Relaxed structures from a DFT study of the aqueous oxidation of the Si-Si bond of SiH(OSiH3)(SiH3)-SiH3 (a cluster model of silicon's native oxide) by HO2⁻; 3 further explicit waters, multistep oxidation

They can include metastable forms and fragments. Learned potentials proposed many of the starting structures.

The reactants' complex (17 H, 6 O and 4 Si atoms, charge -1, singlet), relaxed in B3LYP-D4 in a continuum of water:
27
pbc="F F F"
Si 2.408 1.404 0.123
O 0.916 0.85 0.588
Si 0.257 -0.306 1.602
Si 1.411 -0.341 3.654
Si 0.321 -2.417 0.569
O -1.425 0.588 -1.732
O -1.212 1.856 -1.031
O 0.863 0.019 -2.886
O -2.877 1.277 -3.811
O -3.225 -0.715 -0.337
H 2.193 2.529 -0.811
H 3.173 0.317 -0.531
H 3.145 1.865 1.326
H -1.153 0.1 1.834
H 0.786 -1.357 4.541
H 1.362 0.984 4.326
H 2.835 -0.71 3.435
H -0.446 -3.386 1.397
H -0.261 -2.375 -0.796
H 1.727 -2.891 0.469
H -0.475 1.632 -0.428
H 1.287 -0.662 -2.346
H -0.008 0.22 -2.417
H -3.787 1.336 -3.486
H -2.33 1.021 -3.001
H -2.512 -0.21 -0.845
H -2.974 -0.629 0.594

The products' complex (17 H, 6 O and 4 Si atoms, charge -1, singlet), relaxed in B3LYP-D4 in a continuum of water:
27
pbc="F F F"
Si -2.229 1.75 1.139
O -1.428 0.47 1.787
Si 0.036 -0.325 1.804
Si 1.541 1.026 3.018
Si -2.166 -0.933 -1.996
O 0.581 -0.606 0.32
O -0.866 0.03 -1.685
O 1.534 0.122 -3.184
O 2.876 0.213 -0.701
O 0.759 -3.058 -0.739
H -2.902 2.491 2.234
H -3.255 1.272 0.182
H -1.29 2.662 0.44
H -0.248 -1.585 2.55
H 1.739 2.337 2.336
H 2.881 0.385 3.143
H 1.056 1.314 4.398
H -3.209 -0.106 -2.652
H -2.709 -1.512 -0.741
H -1.808 -2.048 -2.913
H 0.924 -2.878 -1.676
H 2.106 0.178 -2.386
H -0.29 -0.21 -0.87
H 3.011 1.135 -0.436
H 2.022 -0.065 -0.253
H 0.702 -2.156 -0.319
H 0.632 0.096 -2.799

An intermediate (17 H, 6 O and 4 Si atoms, charge -1, singlet), relaxed in B3LYP-D4 in a continuum of water:
27
pbc="F F F"
Si 1.391 -1.935 -1.987
O 0.151 -1.252 -1.171
Si -0.272 0.407 -0.51
Si 0.048 1.464 -2.592
Si 1.544 0.401 1.006
O -0.983 1.993 0.261
O 0.021 3.029 0.436
O -0.966 -2.911 0.7
O -1.119 -1.378 3.065
O -1.913 1.31 2.699
H 1.524 -3.359 -1.583
H 2.679 -1.245 -1.705
H 1.165 -1.888 -3.457
H -1.632 -0.09 -0.161
H -0.992 1.031 -3.571
H 1.362 1.11 -3.204
H -0.014 2.954 -2.537
H 1.969 -0.993 1.329
H 2.751 1.059 0.423
H 1.275 1.083 2.301
H -0.081 3.565 -0.37
H -1.857 -3.142 0.396
H -0.593 -2.346 -0.021
H -1.393 -0.455 2.868
H -1.091 -1.845 2.202
H -1.557 1.615 1.821
H -1.417 1.818 3.358
